Relaxed structures from a DFT study of an O vacancy holding one H in amorphous In-Ga-Zn oxide (In:Ga:Zn = 1:2:1)

They can include metastable forms and reference structures, such as a clean host or a free molecule. Learned potentials proposed many of the starting structures, and made any amorphous part.

A periodic cell (Ga36HIn18O98Zn18, charge -1), relaxed in r2SCAN:
171
Lattice="13.0268 0 0 0 13.0268 0 0 0 13.0268" pbc="T T T"
O 12.865 3.739 0.116
Ga 3.369 8.241 0.129
O 8.463 12.886 0.163
Ga 1.433 2.808 0.347
Ga 10.374 8.115 0.305
O 8.211 5.379 0.514
O 7.072 2.522 0.598
O 4.863 9.146 0.619
Ga 8.676 1.55 0.712
O 10.191 9.956 0.663
O 12.345 8.458 0.818
Ga 11.983 10.332 0.834
O 0.382 11.593 0.941
Ga 11.383 2.962 0.968
Zn 8.779 11.24 1.104
Ga 0.069 0.41 1.242
O 2.394 4.292 1.211
Ga 1.495 5.917 1.199
O 1.771 1.25 1.288
O 4.334 2.35 1.451
O 2.958 7.062 1.589
O 7.392 9.873 1.64
O 11.503 1.29 1.774
O 9.705 7.297 1.89
O 10.716 4.396 2.026
Ga 9.236 5.469 2.018
Ga 3.897 4.043 2.235
O 5.657 4.548 2.264
In 3.44 0.512 2.429
Zn 5.661 8.993 2.377
O 0.306 6.103 2.526
Ga 8.416 8.535 2.518
O 8.536 1.651 2.571
In 6.444 2.319 2.6
O 6.901 7.512 2.704
Zn 12.644 8.001 2.744
O 11.981 10.225 2.808
O 3.041 11.56 2.841
O 9.45 11.772 2.938
O 5.536 0.381 2.971
O 0.155 3.006 3.028
In 0.961 11.025 3.022
O 1.296 8.972 3.151
Ga 6.462 5.85 3.277
Ga 2.695 7.837 3.263
O 0.369 0.01 3.423
In 12.099 4.767 3.64
O 8.184 5.149 3.587
O 4.22 8.77 3.568
Ga 9.218 0.385 3.706
Zn 12.077 1.522 3.651
Ga 10.497 10.553 3.833
O 3.339 3.968 4.015
O 9.395 9.036 4.02
Zn 1.678 2.912 4.1
O 2.931 1.292 4.307
O 11.965 7.208 4.461
Ga 6.088 12.602 4.523
O 6.154 2.78 4.629
In 3.528 10.39 4.613
O 10.714 0.696 4.727
O 5.449 6.188 4.736
O 2.283 6.884 4.798
O 7.797 0.234 4.902
O 5.58 10.895 4.857
Zn 4.334 2.422 5.113
Zn 3.611 5.509 5.147
Zn 10.294 7.677 5.229
O 1.622 11.101 5.159
In 1.376 0.192 5.339
Ga 8.547 4.794 5.457
Ga 0.502 6.993 5.503
H 9.753 5.836 5.638
O 11.099 10.917 5.553
O 8.671 2.996 5.721
Ga 7.205 1.796 5.838
O 0.932 2.328 5.904
Zn 12.361 3.743 6.008
O 5.538 0.527 6.058
O 0.55 5.335 6.278
O 3.736 9.228 6.446
Ga 11.176 13.008 6.395
Ga 5.951 6.44 6.485
O 0.46 8.446 6.587
In 6.006 9.912 6.668
In 0.198 10.463 6.662
O 7.343 5.306 6.823
O 12.94 12.573 6.786
O 9.548 8.249 6.892
O 3.936 2.49 7.038
O 4.259 5.796 7.03
O 7.802 10.897 7.087
O 2.586 0.267 7.238
O 11.204 1.707 7.179
Zn 3.109 7.444 7.197
In 9.883 10.256 7.175
Ga 4.381 0.654 7.446
Ga 2.039 2.271 7.402
Zn 9.453 2.431 7.406
O 6.268 8.001 7.38
O 7.704 1.284 7.639
O 9.985 12.314 7.682
Ga 8.156 12.526 7.912
O 12.279 3.941 8.054
Ga 0.79 5.128 8.154
Ga 3.368 9.93 8.184
O 11.817 9.889 8.222
O 4.927 10.933 8.187
O 2.19 3.879 8.275
Zn 4.235 4.226 8.3
O 1.63 6.786 8.257
O 1.716 10.644 8.271
O 11.492 6.758 8.534
Zn 12.986 8.06 8.514
Ga 12.248 2.161 8.623
Ga 9.923 7.673 8.602
O 9.261 3.747 8.759
O 0.961 1.629 8.863
Zn 10.819 4.993 8.913
O 5.945 3.469 8.978
In 7.46 4.931 9.013
In 1.427 12.584 8.973
O 3.693 8.335 9.089
O 4.804 0.49 9.203
Zn 5.614 7.936 9.312
O 8.828 6.53 9.501
O 9.691 9.316 9.616
O 7.547 12.279 9.637
Zn 6.062 11.036 9.732
In 6.485 1.651 9.786
O 12.765 12.238 10.05
O 11.31 1.831 10.143
O 3.549 5.083 10.058
O 6.143 6.257 10.071
O 0.742 5.078 10.154
In 11.455 10.609 10.151
Zn 2.127 3.711 10.312
In 2.287 6.924 10.259
O 0.549 8.101 10.415
O 6.569 9.215 10.447
In 9.608 2.89 10.794
O 8.188 1.385 10.91
O 10.745 4.641 10.868
Ga 8.381 9.192 10.9
O 2.442 12.346 10.882
Ga 4.169 12.922 10.946
O 10.378 12.227 11.093
Ga 11.847 0.382 11.151
O 7.933 4.292 11.152
Ga 4.843 5.665 11.183
Ga 8.556 12.551 11.308
O 5.202 11.512 11.439
O 5.088 1.371 11.6
In 9.179 6.039 11.568
In 12.478 5.363 11.743
O 3.808 7.098 11.784
O 2.606 2.797 11.93
O 12.522 10.173 11.923
O 8.106 10.754 11.893
Zn 1.333 11.187 12.05
O 11.05 6.822 12.227
O 8.716 7.999 12.238
Ga 0.384 8.412 12.23
O 5.27 4.33 12.411
O 12.878 0.951 12.496
Ga 4.352 2.685 12.589
O 1.012 6.551 12.575
In 6.242 10.116 12.566
O 1.986 9.337 12.656
Ga 7.098 4.137 12.803
O 9.933 2.594 12.904

A periodic cell (Ga36HIn18O98Zn18, charge -1), relaxed in HSE06:
171
Lattice="13.0268 0 0 0 13.0268 0 0 0 13.0268" pbc="T T T"
O 12.861 3.711 0.114
Ga 3.376 8.25 0.124
O 8.47 12.879 0.136
Ga 10.378 8.104 0.311
Ga 1.464 2.889 0.46
O 8.224 5.363 0.527
O 7.05 2.52 0.6
O 4.862 9.161 0.609
O 10.208 9.952 0.632
Ga 8.649 1.539 0.689
O 12.351 8.464 0.8
Ga 11.994 10.33 0.821
O 0.386 11.595 0.948
Ga 0.069 0.408 1.029
Ga 11.363 2.965 0.953
Zn 8.781 11.224 1.085
Ga 1.489 5.967 1.22
O 1.745 1.24 1.255
O 2.398 4.346 1.29
O 4.303 2.361 1.474
O 2.943 7.107 1.59
O 7.395 9.863 1.638
O 11.574 1.272 1.689
O 9.698 7.297 1.893
O 10.706 4.369 2.037
Ga 9.245 5.469 2.029
Ga 3.91 4.045 2.288
O 5.663 4.546 2.283
Zn 5.657 8.988 2.368
In 3.398 0.515 2.453
O 8.524 1.623 2.546
O 0.257 6.123 2.503
Ga 8.405 8.527 2.519
In 6.437 2.285 2.597
O 6.891 7.507 2.699
Zn 12.642 8.03 2.76
O 11.979 10.238 2.788
O 3.027 11.572 2.855
O 9.445 11.765 2.923
O 5.505 0.376 2.965
O 0.197 3 2.998
In 0.946 11.062 3.049
O 1.292 9.013 3.135
Ga 6.471 5.848 3.288
Ga 2.682 7.881 3.261
O 0.415 -0.001 3.543
Zn 12.133 1.456 3.574
In 12.126 4.736 3.617
O 8.198 5.177 3.606
O 4.212 8.795 3.566
Ga 9.21 0.372 3.696
Ga 10.494 10.548 3.812
O 9.393 9.034 4.007
Zn 1.676 2.902 4.142
O 3.346 3.97 4.054
O 2.939 1.292 4.328
O 11.986 7.268 4.497
Ga 6.065 12.614 4.522
O 6.159 2.754 4.611
In 3.528 10.397 4.625
O 10.721 0.694 4.68
O 5.461 6.193 4.745
O 2.261 6.881 4.752
O 7.78 0.234 4.877
O 5.562 10.914 4.883
Zn 4.34 2.43 5.13
Zn 3.608 5.546 5.147
Zn 10.294 7.692 5.233
O 1.648 11.087 5.193
In 1.403 0.179 5.391
Ga 8.55 4.798 5.472
Ga 0.508 7.002 5.519
O 11.097 10.901 5.525
O 8.655 3.004 5.732
H 9.791 5.798 5.661
Ga 7.211 1.787 5.829
O 0.947 2.332 5.932
Zn 12.389 3.779 6.011
O 5.531 0.539 6.06
O 0.577 5.355 6.313
Ga 11.185 13.015 6.353
Ga 5.954 6.45 6.491
O 3.747 9.231 6.457
O 0.533 8.448 6.616
In 6.007 9.922 6.675
In 0.212 10.454 6.685
O 7.35 5.327 6.833
O 12.932 12.552 6.772
O 9.541 8.258 6.901
O 4.263 5.809 7.033
O 11.195 1.712 7.14
O 3.934 2.498 7.056
In 9.887 10.261 7.133
O 7.804 10.892 7.076
Zn 3.118 7.453 7.244
O 2.6 0.278 7.272
Ga 2.039 2.271 7.43
Zn 9.44 2.423 7.414
O 6.259 8.014 7.375
Ga 4.391 0.676 7.458
O 7.703 1.268 7.625
O 9.98 12.312 7.62
Ga 8.164 12.518 7.905
O 12.28 3.943 8.057
Ga 0.803 5.114 8.182
Ga 3.376 9.936 8.184
O 11.794 9.857 8.198
O 4.939 10.921 8.199
O 2.192 3.859 8.328
Zn 4.228 4.244 8.314
O 1.643 6.767 8.294
O 1.733 10.659 8.277
O 11.478 6.76 8.539
Zn 12.988 8.031 8.514
Ga 12.23 2.155 8.586
Ga 9.917 7.68 8.608
O 9.25 3.747 8.766
O 0.931 1.611 8.851
Zn 10.821 4.99 8.929
O 5.954 3.486 8.986
In 7.468 4.94 9.019
In 1.417 12.583 8.98
O 3.691 8.348 9.103
O 4.836 0.49 9.206
Zn 5.618 7.944 9.315
O 8.844 6.515 9.511
O 7.577 12.244 9.627
O 9.696 9.292 9.652
Zn 6.072 11.037 9.741
In 6.466 1.685 9.807
O 12.692 12.21 9.908
O 11.241 1.807 10.071
O 3.547 5.094 10.079
O 6.137 6.255 10.064
In 11.454 10.56 10.132
O 0.73 5.079 10.177
In 2.288 6.928 10.277
Zn 2.124 3.734 10.366
O 0.552 8.094 10.424
O 6.569 9.212 10.47
In 9.593 2.889 10.788
O 8.17 1.38 10.893
O 10.751 4.622 10.881
Ga 8.38 9.185 10.925
O 2.441 12.349 10.87
Ga 4.166 12.933 10.939
Ga 11.79 0.335 11.023
O 10.348 12.176 11.04
O 7.936 4.295 11.166
Ga 4.849 5.672 11.189
Ga 8.546 12.534 11.288
O 5.202 11.535 11.442
O 5.045 1.402 11.59
In 9.192 6.024 11.574
In 12.478 5.349 11.763
O 3.808 7.1 11.79
O 12.543 10.19 11.903
O 8.084 10.743 11.91
O 2.599 2.867 12.009
Zn 1.358 11.169 12.046
O 8.737 7.978 12.236
Ga 0.392 8.415 12.229
O 12.883 0.857 12.317
O 11.046 6.773 12.275
O 5.279 4.341 12.419
Ga 4.348 2.705 12.617
O 1.01 6.547 12.583
O 1.996 9.334 12.639
In 6.222 10.13 12.556
Ga 7.1 4.142 12.815
O 9.915 2.582 12.899

A periodic cell (Ga36HIn18O98Zn18, charge +1), relaxed in r2SCAN:
171
Lattice="13.0268 0 0 0 13.0268 0 0 0 13.0268" pbc="T T T"
O 12.853 3.836 0.106
Ga 3.43 8.266 0.16
O 8.378 12.863 0.196
Ga 1.439 2.939 0.346
Ga 10.383 8.147 0.25
O 8.197 5.418 0.46
O 10.237 9.988 0.633
Ga 8.541 1.528 0.745
O 6.988 2.572 0.66
O 4.924 9.129 0.691
Ga 12.011 10.384 0.736
Ga 11.317 2.991 0.777
O 12.402 8.514 0.772
O 0.363 11.67 0.901
Ga 0.055 0.489 1.127
Zn 8.78 11.227 1.126
Ga 1.494 6.042 1.22
O 1.69 1.376 1.288
O 2.2 4.348 1.445
O 4.215 2.43 1.473
O 2.992 7.078 1.611
O 7.486 9.853 1.748
O 11.721 1.557 1.841
O 10.69 4.456 1.828
O 9.776 7.3 1.838
Ga 9.164 5.512 1.999
Ga 3.777 4.038 2.37
O 5.54 4.553 2.431
Zn 5.797 8.953 2.432
In 3.394 0.622 2.48
O 8.509 1.681 2.604
O 0.35 6.397 2.629
Ga 8.539 8.525 2.586
In 6.441 2.427 2.718
O 7.042 7.462 2.75
Zn 12.848 8.312 2.69
O 12.078 10.217 2.803
O 3.052 11.633 2.78
O 9.583 11.892 2.873
O 5.509 0.474 2.962
In 1.004 11.146 2.981
O 1.528 9.099 3.115
In 12.014 5.027 3.285
Ga 6.554 5.813 3.345
Ga 2.808 7.833 3.309
O 0.364 0.068 3.491
O 8.22 5 3.539
O 4.336 8.742 3.604
Zn 12.035 1.446 3.72
Ga 9.15 0.416 3.768
Ga 10.575 10.672 3.792
O 9.596 9.105 4
O 12.561 3.287 4.199
O 3.193 3.99 4.16
O 2.97 1.194 4.418
In 3.508 10.395 4.517
Ga 6.01 12.609 4.478
O 11.069 6.272 4.605
O 10.654 0.666 4.805
O 6.054 2.764 4.758
Zn 1.425 3.612 4.819
O 5.574 6.26 4.795
O 5.536 10.899 4.824
O 7.724 0.161 4.907
O 2.419 6.89 4.877
Zn 3.832 5.508 5.146
O 1.608 11.085 5.14
Zn 4.242 2.36 5.207
H 10.53 5.662 5.202
Zn 10.729 8.038 5.275
In 1.4 0.204 5.388
Ga 8.794 4.585 5.576
O 12.729 8.388 5.584
O 11.093 10.945 5.569
O 8.61 2.751 5.76
Ga 0.767 6.911 5.779
Ga 7.096 1.687 5.918
O 0.521 5.087 6.013
O 5.511 0.437 6.108
O 0.949 2.228 6.125
Zn 12.112 3.307 6.154
O 3.702 9.216 6.392
Ga 11.18 12.951 6.436
Ga 6.122 6.409 6.534
In 0.122 10.349 6.506
In 5.953 9.916 6.629
O 9.585 8.233 6.838
O 12.944 12.501 6.826
O 7.472 5.252 6.882
O 4.376 5.755 7.055
In 9.796 10.241 7.148
O 7.753 10.881 7.087
O 11.243 1.725 7.184
O 3.938 2.397 7.186
Zn 3.316 7.394 7.152
O 2.579 0.175 7.331
O 6.256 8.019 7.392
Ga 4.377 0.523 7.509
Zn 9.379 2.305 7.47
Ga 2.08 2.203 7.58
O 1.321 6.971 7.666
O 9.972 12.278 7.725
O 7.623 1.205 7.751
Ga 0.721 5.12 8.033
Ga 8.123 12.466 7.985
O 12.257 3.941 8.097
Ga 3.296 9.886 8.116
O 2.168 3.948 8.232
O 11.86 9.747 8.16
O 1.593 10.471 8.18
O 4.847 10.882 8.187
Zn 4.273 4.189 8.289
O 11.502 6.717 8.505
Ga 9.916 7.644 8.542
Ga 12.271 2.148 8.7
Zn 12.869 8.086 8.666
O 9.243 3.659 8.788
Zn 10.725 4.975 8.918
In 1.316 12.465 8.891
O 0.975 1.616 9.002
In 7.461 4.892 9.03
O 3.638 8.233 9
O 5.915 3.469 9.064
O 4.843 0.379 9.254
Zn 5.64 7.934 9.303
O 8.906 6.447 9.466
O 9.667 9.308 9.567
Zn 5.97 11.037 9.741
O 7.561 12.134 9.695
In 6.433 1.637 9.822
O 12.621 12.246 9.918
O 3.573 5.185 10
O 0.8 5.294 10.018
O 11.205 1.777 10.102
O 6.194 6.277 10.09
In 11.396 10.588 10.095
In 2.364 6.961 10.242
Zn 2.14 3.837 10.275
O 0.686 8.139 10.385
O 6.536 9.22 10.454
In 9.545 2.853 10.795
O 2.376 12.298 10.811
O 8.12 1.335 10.94
O 10.759 4.6 10.91
Ga 8.355 9.208 10.881
Ga 4.099 12.901 10.963
Ga 11.75 0.332 11.107
O 7.937 4.28 11.149
O 10.323 12.154 11.132
Ga 4.878 5.695 11.182
Ga 8.502 12.51 11.35
O 5.115 11.481 11.465
O 4.965 1.38 11.62
In 12.494 5.431 11.65
In 9.2 6.045 11.558
O 3.839 7.129 11.797
O 12.576 10.185 11.839
O 2.6 3.026 11.953
O 8.087 10.711 11.959
Zn 1.402 11.131 12.014
O 11.116 6.948 12.078
O 8.737 8.003 12.198
Ga 0.42 8.428 12.205
O 12.703 1.028 12.441
O 5.265 4.367 12.418
Ga 4.342 2.733 12.626
O 1.017 6.559 12.571
In 6.213 10.125 12.574
O 2.027 9.331 12.663
Ga 7.092 4.15 12.79
O 9.836 2.502 12.885

A periodic cell (Ga36HIn18O98Zn18, charge +1), relaxed in HSE06:
171
Lattice="13.0268 0 0 0 13.0268 0 0 0 13.0268" pbc="T T T"
O 12.858 3.832 0.105
Ga 3.433 8.261 0.158
O 8.404 12.861 0.186
Ga 10.37 8.145 0.252
Ga 1.451 2.957 0.369
O 8.204 5.411 0.447
O 10.246 9.99 0.601
Ga 8.543 1.521 0.741
O 6.994 2.571 0.664
O 12.406 8.524 0.748
O 4.937 9.12 0.668
Ga 12.014 10.387 0.72
Ga 11.317 2.994 0.769
O 0.347 11.683 0.906
Ga 0.047 0.496 1.061
Zn 8.766 11.206 1.129
Ga 1.498 6.045 1.22
O 1.677 1.373 1.279
O 4.198 2.421 1.47
O 2.214 4.359 1.458
O 2.975 7.101 1.612
O 11.745 1.561 1.82
O 10.694 4.457 1.823
O 9.771 7.301 1.841
O 7.51 9.84 1.809
Ga 9.162 5.512 1.987
Ga 3.784 4.021 2.386
O 5.543 4.533 2.438
Zn 5.806 8.94 2.418
In 3.375 0.616 2.488
O 8.497 1.65 2.596
O 0.335 6.391 2.607
Ga 8.538 8.505 2.625
In 6.442 2.397 2.712
Zn 12.86 8.317 2.651
O 7.039 7.444 2.76
O 12.075 10.22 2.787
O 3.024 11.639 2.782
O 9.577 11.869 2.886
O 5.489 0.463 2.955
In 0.982 11.165 2.997
O 1.513 9.116 3.127
In 12.004 5.034 3.269
Ga 6.572 5.787 3.349
Ga 2.795 7.857 3.308
O 0.367 0.066 3.547
O 8.242 5.006 3.522
O 4.321 8.769 3.581
Zn 12.045 1.45 3.704
Ga 9.143 0.393 3.766
Ga 10.578 10.653 3.79
O 9.625 9.078 4.017
O 12.558 3.309 4.191
O 3.193 3.987 4.168
O 2.975 1.177 4.421
In 3.497 10.403 4.514
Ga 5.991 12.619 4.48
O 11.15 6.276 4.638
O 6.051 2.732 4.733
O 10.65 0.667 4.788
Zn 1.415 3.62 4.833
O 5.59 6.238 4.795
O 5.506 10.919 4.849
O 7.709 0.16 4.896
O 2.408 6.889 4.857
Zn 3.832 5.526 5.133
Zn 4.238 2.358 5.205
H 10.612 5.668 5.22
O 1.614 11.087 5.152
Zn 10.75 8.03 5.316
In 1.407 0.204 5.402
Ga 8.858 4.586 5.638
O 12.75 8.391 5.65
O 11.1 10.935 5.562
O 8.585 2.759 5.791
Ga 0.781 6.91 5.8
Ga 7.095 1.682 5.912
O 0.543 5.089 6.037
O 5.505 0.45 6.11
O 0.948 2.227 6.124
Zn 12.08 3.345 6.147
O 3.69 9.216 6.389
Ga 11.184 12.964 6.418
Ga 6.129 6.404 6.53
In 0.126 10.36 6.518
In 5.952 9.925 6.626
O 12.938 12.501 6.817
O 7.482 5.272 6.909
O 9.594 8.251 6.87
O 4.38 5.758 7.046
In 9.804 10.253 7.13
O 7.757 10.874 7.08
O 11.234 1.736 7.167
O 3.924 2.407 7.183
Zn 3.333 7.398 7.169
O 2.58 0.187 7.348
O 6.232 8.026 7.369
Ga 4.374 0.55 7.508
Zn 9.362 2.292 7.489
Ga 2.065 2.202 7.581
O 1.335 6.955 7.684
O 9.967 12.28 7.689
O 7.614 1.184 7.753
Ga 0.732 5.108 8.046
Ga 8.127 12.456 7.984
O 12.26 3.946 8.102
Ga 3.296 9.888 8.106
O 11.862 9.755 8.171
O 1.603 10.492 8.177
O 4.853 10.864 8.181
O 2.167 3.93 8.263
Zn 4.272 4.196 8.286
O 11.488 6.729 8.533
Ga 9.911 7.659 8.572
Ga 12.256 2.151 8.681
Zn 12.868 8.079 8.666
O 9.235 3.658 8.802
Zn 10.724 4.975 8.925
In 1.307 12.471 8.889
O 0.949 1.604 8.984
In 7.466 4.898 9.037
O 3.635 8.243 9.005
O 5.922 3.477 9.063
O 4.87 0.382 9.241
Zn 5.648 7.938 9.292
O 8.907 6.447 9.482
O 9.675 9.306 9.605
Zn 5.978 11.05 9.724
O 7.597 12.095 9.692
In 6.433 1.658 9.817
O 12.614 12.238 9.901
O 3.57 5.196 10.002
O 0.797 5.298 10.032
O 11.174 1.767 10.068
O 6.182 6.274 10.08
In 11.403 10.581 10.095
In 2.368 6.965 10.238
Zn 2.139 3.853 10.298
O 0.696 8.13 10.388
O 6.539 9.223 10.455
In 9.54 2.853 10.797
O 2.375 12.316 10.798
O 8.115 1.328 10.917
O 10.764 4.591 10.917
Ga 8.355 9.216 10.903
Ga 4.095 12.92 10.939
Ga 11.729 0.327 11.066
O 10.318 12.139 11.111
O 7.939 4.277 11.152
Ga 4.877 5.696 11.18
Ga 8.504 12.502 11.347
O 5.096 11.494 11.437
O 4.948 1.399 11.598
In 9.207 6.036 11.561
In 12.491 5.432 11.656
O 3.831 7.121 11.798
O 12.593 10.189 11.826
O 2.601 3.039 11.973
O 8.049 10.709 11.984
Zn 1.414 11.127 11.997
O 11.102 6.913 12.118
O 8.744 7.993 12.191
Ga 0.437 8.432 12.202
O 12.676 1.026 12.396
O 5.272 4.365 12.41
In 6.164 10.125 12.516
Ga 4.341 2.736 12.63
O 1.008 6.559 12.578
O 2.041 9.332 12.653
Ga 7.095 4.146 12.79
O 9.834 2.502 12.886

A periodic cell (Ga36HIn18O98Zn18, charge +1), relaxed in r2SCAN:
171
Lattice="13.0268 0 0 0 13.0268 0 0 0 13.0268" pbc="T T T"
Ga 1.291 2.64 0.135
O 12.837 3.803 0.122
Ga 3.384 8.158 0.104
Ga 10.351 8.15 0.237
O 8.441 12.884 0.165
O 8.175 5.402 0.426
O 7.052 2.557 0.61
O 4.892 9.048 0.568
O 10.211 9.987 0.611
Ga 8.614 1.548 0.718
O 12.356 8.484 0.77
Ga 11.996 10.358 0.793
Ga 11.319 3.091 0.941
O 0.373 11.629 0.985
Zn 8.785 11.244 1.09
O 2.301 4.208 1.189
Ga 1.448 5.836 1.175
Ga 0.102 0.434 1.385
O 1.715 1.381 1.449
O 4.312 2.331 1.445
O 2.897 7.018 1.578
O 7.383 9.881 1.596
O 9.698 7.326 1.833
O 11.69 1.553 1.879
O 10.668 4.488 2.027
Ga 9.139 5.524 1.951
Ga 3.791 4.002 2.229
O 5.555 4.527 2.301
Zn 5.638 8.931 2.342
In 3.42 0.53 2.451
O 0.288 6.096 2.539
Ga 8.396 8.547 2.47
O 8.502 1.651 2.578
In 6.397 2.358 2.61
O 6.908 7.484 2.646
Zn 12.645 8.051 2.643
O 11.98 10.205 2.802
O 2.97 11.574 2.866
O 9.505 11.811 2.898
O 5.493 0.395 2.983
In 0.92 11.001 3.091
Ga 6.443 5.827 3.251
Ga 2.683 7.764 3.257
O 1.256 8.897 3.383
O 0.29 0.037 3.473
O 8.154 5.108 3.499
O 4.177 8.743 3.519
Ga 9.146 0.374 3.72
In 11.793 5.191 3.678
Zn 11.966 1.499 3.762
Ga 10.492 10.575 3.832
O 3.233 3.97 4.023
O 9.364 9.072 3.972
O 12.64 3.33 4.211
O 2.847 1.334 4.309
Zn 1.581 3.002 4.283
O 11.917 7.256 4.376
Ga 6.047 12.572 4.51
In 3.521 10.349 4.604
O 6.103 2.771 4.659
O 5.484 6.244 4.72
O 10.597 0.706 4.812
O 2.281 6.77 4.81
O 5.572 10.849 4.826
O 7.742 0.202 4.903
Zn 3.737 5.458 5.138
Zn 10.185 7.695 5.144
Zn 4.317 2.308 5.173
O 1.63 11.102 5.194
Ga 8.867 4.782 5.326
Ga 0.556 7.228 5.346
In 1.412 0.169 5.385
O 11.06 10.956 5.564
O 8.717 2.953 5.672
Ga 7.213 1.807 5.811
O 5.459 0.48 6.028
O 1.022 2.219 6.055
Zn 12.315 3.201 6.165
O 13.021 5.566 6.21
Ga 6.117 6.407 6.438
O 3.722 9.187 6.431
Ga 11.156 12.942 6.404
H 12.192 5.886 6.628
O 0.367 8.51 6.566
In 6.032 9.897 6.644
O 7.602 5.369 6.724
In 0.238 10.522 6.749
O 12.933 12.598 6.797
O 9.581 8.237 6.854
O 4.406 5.748 7.008
O 3.996 2.402 7.133
O 7.824 10.888 7.079
O 11.286 1.725 7.193
Zn 3.242 7.361 7.202
In 9.889 10.247 7.213
O 2.602 0.208 7.333
O 6.303 7.989 7.348
Zn 9.443 2.392 7.375
Ga 4.422 0.523 7.503
Ga 2.142 2.212 7.515
O 7.696 1.265 7.603
O 10 12.324 7.741
Ga 8.156 12.518 7.907
O 12.316 3.906 8.061
O 2.192 3.951 8.103
O 1.619 6.746 8.128
Ga 0.758 5.114 8.187
Ga 3.384 9.895 8.162
O 4.93 10.928 8.154
Zn 4.3 4.191 8.257
O 11.844 9.913 8.26
O 1.745 10.633 8.349
O 11.531 6.687 8.383
Ga 9.963 7.642 8.55
Zn 12.99 8.071 8.496
Ga 12.318 2.126 8.72
O 9.302 3.676 8.755
O 6.011 3.447 8.927
In 7.513 4.904 8.936
Zn 10.788 4.967 8.917
O 1.066 1.687 9.017
O 3.714 8.276 9.045
In 1.522 12.579 9.103
O 4.841 0.432 9.261
Zn 5.665 7.91 9.273
O 8.908 6.468 9.445
O 9.721 9.296 9.56
O 7.57 12.274 9.635
Zn 6.066 11.041 9.721
In 6.5 1.647 9.799
O 3.567 5.029 9.983
O 6.177 6.222 10.022
O 12.767 12.339 10.036
O 0.772 5.059 10.135
O 11.373 1.869 10.229
Zn 2.15 3.668 10.233
In 2.312 6.889 10.177
In 11.48 10.679 10.163
O 0.568 8.044 10.376
O 6.586 9.211 10.397
In 9.609 2.882 10.803
Ga 8.397 9.207 10.833
O 8.206 1.374 10.918
O 10.749 4.641 10.872
O 2.482 12.353 11.007
Ga 4.229 12.902 11.024
O 7.941 4.272 11.103
Ga 4.858 5.63 11.116
Ga 11.919 0.426 11.239
O 10.443 12.271 11.192
Ga 8.582 12.548 11.315
In 9.16 6.051 11.534
O 5.235 11.466 11.459
O 5.114 1.379 11.63
In 12.475 5.405 11.704
O 3.784 7.029 11.736
O 2.593 2.735 11.862
O 12.599 10.201 11.898
O 8.142 10.748 11.853
O 11.047 6.886 12.137
Zn 1.436 11.132 12.136
O 8.695 8.017 12.189
Ga 0.405 8.399 12.193
O 5.251 4.315 12.371
O 12.987 1.046 12.584
Ga 4.324 2.683 12.597
O 0.986 6.546 12.576
In 6.289 10.061 12.558
Ga 7.078 4.126 12.736
O 2.008 9.291 12.676
O 9.917 2.564 12.922
